Relaxed point defects in MgZrHf2N4 (I4/mmm)

Each is one defect in a periodic cell, named by the atoms that it adds and removes. Nearby atoms may have rearranged, and its site needn't be the most stable one. Unless it was free, the lattice is the bulk crystal's, which may come from another functional.

One interstitial H atom (HHf4Mg2N8Zr2), relaxed in r2SCAN with the lattice free:
17
Lattice="4.5278 4.5278 -0.0259 -9.0816 -9.0816 9.1414 15.8808 11.3642 -13.712" pbc="T T T"
Hf 11.333 9.088 -6.824
N 9.023 6.851 -4.636
N 6.796 4.512 -4.506
Hf 4.543 2.209 -2.268
Hf 6.816 4.524 -2.253
N 4.579 2.214 -0.065
Mg 0.016 0.006 0.014
N 2.239 -0.013 0.064
Zr 2.286 2.276 0.064
H -1.204 -1.214 1.234
Hf -0.064 -2.266 2.303
N 0.052 0.043 2.347
N -2.366 -2.376 2.502
Zr -4.57 -4.579 4.628
Mg -2.296 -2.306 4.622
N -6.814 -6.824 6.879
N -4.546 -4.556 6.908
